Relaxed structures: NaO3

A uniaxial stress strained NaO3 along [001]. Positive strain is tensile. The atoms and the rest of the lattice relaxed, so that the only stress is the imposed one.

NaO3 (P21), relaxed in vdW-DF-C09 (SIESTA):
{"group": "P2_1", "cell": {"a": 4.378, "b": 4.075, "c": 6.16, "beta": 107.45}, "sites": [["Na", "2a", 0.1501, 0.9756, 0.7694], ["O", "2a", 0.1252, 0.9724, 0.3707], ["O", "2a", 0.3232, 0.264, 0.1268], ["O", "2a", 0.3706, 0.003, 0.2772]]}

NaO3 (P21), -1% uniaxial strain along [001], relaxed in r2SCAN (our DFT code):
{"group": "P2_1", "cell": {"a": 4.358, "b": 4.118, "c": 6.075, "beta": 107.79}, "sites": [["Na", "2a", 0.148, 0.9784, 0.7656], ["O", "2a", 0.1226, 0.9736, 0.3653], ["O", "2a", 0.3269, 0.2593, 0.1307], ["O", "2a", 0.3672, 0.0036, 0.2763]]}

NaO3 (P21), -1% uniaxial strain along [001], relaxed in PBEsol (our DFT code):
{"group": "P2_1", "cell": {"a": 4.421, "b": 4.198, "c": 6.055, "beta": 106.99}, "sites": [["Na", "2a", 0.1513, 0.9759, 0.766], ["O", "2a", 0.1078, 0.9714, 0.3557], ["O", "2a", 0.3282, 0.2615, 0.1339], ["O", "2a", 0.3576, 0.0061, 0.2746]]}

NaO3 (P21), -1% uniaxial strain along [001], relaxed in r2SCAN+rVV10 (our DFT code):
{"group": "P2_1", "cell": {"a": 4.317, "b": 4.064, "c": 6.044, "beta": 108.33}, "sites": [["Na", "2a", 0.1461, 0.9788, 0.7658], ["O", "2a", 0.1292, 0.9729, 0.3693], ["O", "2a", 0.3265, 0.2607, 0.1294], ["O", "2a", 0.3725, 0.0025, 0.2773]]}

NaO3 (P21), -1% uniaxial strain along [001], relaxed in HSE06 (our DFT code) (doubtful: it relaxed to a cell whose proportions differ from the given one's by over 8%):
{"group": "P2_1", "cell": {"a": 4.459, "b": 4.407, "c": 5.756, "beta": 107.37}, "sites": [["Na", "2a", 0.1547, 0.9668, 0.7645], ["O", "2a", 0.0732, 0.9581, 0.3212], ["O", "2a", 0.3226, 0.2782, 0.15], ["O", "2a", 0.3322, 0.0118, 0.2607]]}

NaO3 (P21), -1% uniaxial strain along [001], relaxed in vdW-DF-C09 (SIESTA):
{"group": "P2_1", "cell": {"a": 4.386, "b": 4.088, "c": 6.13, "beta": 107.46}, "sites": [["Na", "2a", 0.1493, 0.9745, 0.7697], ["O", "2a", 0.1237, 0.9713, 0.3693], ["O", "2a", 0.3247, 0.2652, 0.1275], ["O", "2a", 0.3708, 0.0039, 0.2777]]}

NaO3 (P21), -0.5% uniaxial strain along [001], relaxed in r2SCAN (our DFT code):
{"group": "P2_1", "cell": {"a": 4.352, "b": 4.102, "c": 6.106, "beta": 107.77}, "sites": [["Na", "2a", 0.1492, 0.9795, 0.7654], ["O", "2a", 0.1242, 0.9748, 0.3671], ["O", "2a", 0.3253, 0.2579, 0.13], ["O", "2a", 0.3672, 0.0028, 0.2763]]}

NaO3 (P21), -0.5% uniaxial strain along [001], relaxed in PBEsol (our DFT code):
{"group": "P2_1", "cell": {"a": 4.418, "b": 4.176, "c": 6.086, "beta": 106.95}, "sites": [["Na", "2a", 0.1522, 0.977, 0.7659], ["O", "2a", 0.1102, 0.9729, 0.3583], ["O", "2a", 0.3273, 0.2597, 0.133], ["O", "2a", 0.3583, 0.0053, 0.2751]]}

NaO3 (P21), -0.5% uniaxial strain along [001], relaxed in r2SCAN+rVV10 (our DFT code):
{"group": "P2_1", "cell": {"a": 4.309, "b": 4.049, "c": 6.074, "beta": 108.28}, "sites": [["Na", "2a", 0.1475, 0.9799, 0.7655], ["O", "2a", 0.1308, 0.974, 0.371], ["O", "2a", 0.3246, 0.2594, 0.1286], ["O", "2a", 0.3722, 0.0016, 0.277]]}

NaO3 (P21), -0.5% uniaxial strain along [001], relaxed in HSE06 (our DFT code) (doubtful: it relaxed to a cell whose proportions differ from the given one's by over 8%):
{"group": "P2_1", "cell": {"a": 4.456, "b": 4.399, "c": 5.785, "beta": 107.47}, "sites": [["Na", "2a", 0.1549, 0.9673, 0.7644], ["O", "2a", 0.0745, 0.9586, 0.3222], ["O", "2a", 0.3221, 0.2774, 0.1491], ["O", "2a", 0.3328, 0.0116, 0.261]]}

NaO3 (P21), -0.5% uniaxial strain along [001], relaxed in vdW-DF-C09 (SIESTA):
{"group": "P2_1", "cell": {"a": 4.378, "b": 4.07, "c": 6.161, "beta": 107.4}, "sites": [["Na", "2a", 0.1502, 0.9757, 0.7695], ["O", "2a", 0.1257, 0.9725, 0.3713], ["O", "2a", 0.3233, 0.2638, 0.1268], ["O", "2a", 0.3709, 0.0029, 0.2776]]}

NaO3 (P21), +0.5% uniaxial strain along [001], relaxed in r2SCAN (our DFT code):
{"group": "P2_1", "cell": {"a": 4.338, "b": 4.073, "c": 6.167, "beta": 107.74}, "sites": [["Na", "2a", 0.1517, 0.9816, 0.765], ["O", "2a", 0.127, 0.977, 0.3701], ["O", "2a", 0.3219, 0.2552, 0.1287], ["O", "2a", 0.3667, 0.0011, 0.276]]}

NaO3 (P21), +0.5% uniaxial strain along [001], relaxed in PBEsol (our DFT code):
{"group": "P2_1", "cell": {"a": 4.411, "b": 4.14, "c": 6.147, "beta": 106.93}, "sites": [["Na", "2a", 0.1544, 0.979, 0.7657], ["O", "2a", 0.1139, 0.9757, 0.3626], ["O", "2a", 0.3249, 0.2565, 0.1317], ["O", "2a", 0.3587, 0.0037, 0.2758]]}

NaO3 (P21), +0.5% uniaxial strain along [001], relaxed in r2SCAN+rVV10 (our DFT code):
{"group": "P2_1", "cell": {"a": 4.292, "b": 4.02, "c": 6.135, "beta": 108.18}, "sites": [["Na", "2a", 0.1504, 0.982, 0.765], ["O", "2a", 0.1336, 0.9762, 0.374], ["O", "2a", 0.3206, 0.2567, 0.1269], ["O", "2a", 0.3715, 0, 0.2764]]}

NaO3 (P21), +0.5% uniaxial strain along [001], relaxed in HSE06 (our DFT code) (doubtful: it relaxed to a cell whose proportions differ from the given one's by over 8%):
{"group": "P2_1", "cell": {"a": 4.451, "b": 4.386, "c": 5.843, "beta": 107.65}, "sites": [["Na", "2a", 0.1551, 0.9682, 0.7641], ["O", "2a", 0.0765, 0.9594, 0.3238], ["O", "2a", 0.3215, 0.276, 0.1481], ["O", "2a", 0.3339, 0.0113, 0.2616]]}

NaO3 (P21), +0.5% uniaxial strain along [001], relaxed in vdW-DF-C09 (SIESTA):
{"group": "P2_1", "cell": {"a": 4.359, "b": 4.042, "c": 6.223, "beta": 107.4}, "sites": [["Na", "2a", 0.1515, 0.9785, 0.7688], ["O", "2a", 0.1288, 0.9751, 0.3744], ["O", "2a", 0.3209, 0.2604, 0.1258], ["O", "2a", 0.3711, 0.0008, 0.2774]]}

NaO3 (P21), +1% uniaxial strain along [001], relaxed in r2SCAN (our DFT code) (doubtful: two programs disagree under PBEsol):
{"group": "P2_1", "cell": {"a": 4.331, "b": 4.06, "c": 6.197, "beta": 107.72}, "sites": [["Na", "2a", 0.1529, 0.9827, 0.7647], ["O", "2a", 0.1281, 0.978, 0.3714], ["O", "2a", 0.3203, 0.2539, 0.1281], ["O", "2a", 0.3663, 0.0002, 0.2756]]}

NaO3 (P21), +1% uniaxial strain along [001], relaxed in PBEsol (our DFT code) (doubtful: two programs disagree under PBEsol):
{"group": "P2_1", "cell": {"a": 4.405, "b": 4.125, "c": 6.177, "beta": 106.97}, "sites": [["Na", "2a", 0.1555, 0.98, 0.7657], ["O", "2a", 0.1153, 0.9769, 0.3644], ["O", "2a", 0.3234, 0.255, 0.1311], ["O", "2a", 0.3587, 0.003, 0.2762]]}

NaO3 (P21), +1% uniaxial strain along [001], relaxed in r2SCAN+rVV10 (our DFT code):
{"group": "P2_1", "cell": {"a": 4.282, "b": 4.008, "c": 6.165, "beta": 108.13}, "sites": [["Na", "2a", 0.1518, 0.9832, 0.7646], ["O", "2a", 0.1349, 0.9772, 0.3753], ["O", "2a", 0.3186, 0.2554, 0.1261], ["O", "2a", 0.371, 0.999, 0.2757]]}

NaO3 (P21), +1% uniaxial strain along [001], relaxed in HSE06 (our DFT code) (doubtful: it relaxed to a cell whose proportions differ from the given one's by over 8%):
{"group": "P2_1", "cell": {"a": 4.449, "b": 4.378, "c": 5.872, "beta": 107.71}, "sites": [["Na", "2a", 0.1552, 0.9686, 0.7641], ["O", "2a", 0.0777, 0.9599, 0.3248], ["O", "2a", 0.3214, 0.2752, 0.1475], ["O", "2a", 0.3346, 0.0112, 0.2621]]}

NaO3 (P21), +1% uniaxial strain along [001], relaxed in vdW-DF-C09 (SIESTA):
{"group": "P2_1", "cell": {"a": 4.349, "b": 4.032, "c": 6.254, "beta": 107.4}, "sites": [["Na", "2a", 0.1523, 0.9799, 0.7684], ["O", "2a", 0.1302, 0.9762, 0.3758], ["O", "2a", 0.3193, 0.259, 0.1253], ["O", "2a", 0.371, 0.9999, 0.2771]]}

NaO3 (P21), +1% uniaxial strain along [001], other dimensions held, relaxed in r2SCAN (our DFT code):
{"group": "P2_1", "cell": {"a": 4.35, "b": 4.087, "c": 6.198, "beta": 107.92}, "sites": [["Na", "2a", 0.1528, 0.9821, 0.7647], ["O", "2a", 0.1255, 0.978, 0.3696], ["O", "2a", 0.3207, 0.2538, 0.1294], ["O", "2a", 0.3647, 0.001, 0.2763]]}

NaO3 (P21), +1% uniaxial strain along [001], other dimensions held, relaxed in PBEsol (our DFT code):
{"group": "P2_1", "cell": {"a": 4.419, "b": 4.159, "c": 6.178, "beta": 107.14}, "sites": [["Na", "2a", 0.1551, 0.9794, 0.7655], ["O", "2a", 0.1124, 0.9765, 0.362], ["O", "2a", 0.3234, 0.2552, 0.1323], ["O", "2a", 0.3569, 0.0038, 0.276]]}

NaO3 (P21), +1% uniaxial strain along [001], other dimensions held, relaxed in r2SCAN+rVV10 (our DFT code):
{"group": "P2_1", "cell": {"a": 4.306, "b": 4.037, "c": 6.166, "beta": 108.43}, "sites": [["Na", "2a", 0.1513, 0.9825, 0.7649], ["O", "2a", 0.1319, 0.9772, 0.3733], ["O", "2a", 0.3198, 0.2552, 0.1279], ["O", "2a", 0.3698, 0, 0.277]]}

NaO3 (P21), +1% uniaxial strain along [001], other dimensions held, relaxed in HSE06 (our DFT code) (doubtful: it relaxed to a cell whose proportions differ from the given one's by over 8%):
{"group": "P2_1", "cell": {"a": 4.457, "b": 4.393, "c": 5.873, "beta": 107.71}, "sites": [["Na", "2a", 0.1552, 0.9686, 0.7639], ["O", "2a", 0.0773, 0.9602, 0.3245], ["O", "2a", 0.3208, 0.2748, 0.1474], ["O", "2a", 0.3336, 0.0113, 0.2615]]}

NaO3 (P21), +1% uniaxial strain along [001], other dimensions held, relaxed in vdW-DF-C09 (SIESTA):
{"group": "P2_1", "cell": {"a": 4.372, "b": 4.055, "c": 6.255, "beta": 107.55}, "sites": [["Na", "2a", 0.1524, 0.979, 0.7686], ["O", "2a", 0.1279, 0.9759, 0.3739], ["O", "2a", 0.3198, 0.2593, 0.1264], ["O", "2a", 0.3693, 0.0006, 0.2774]]}
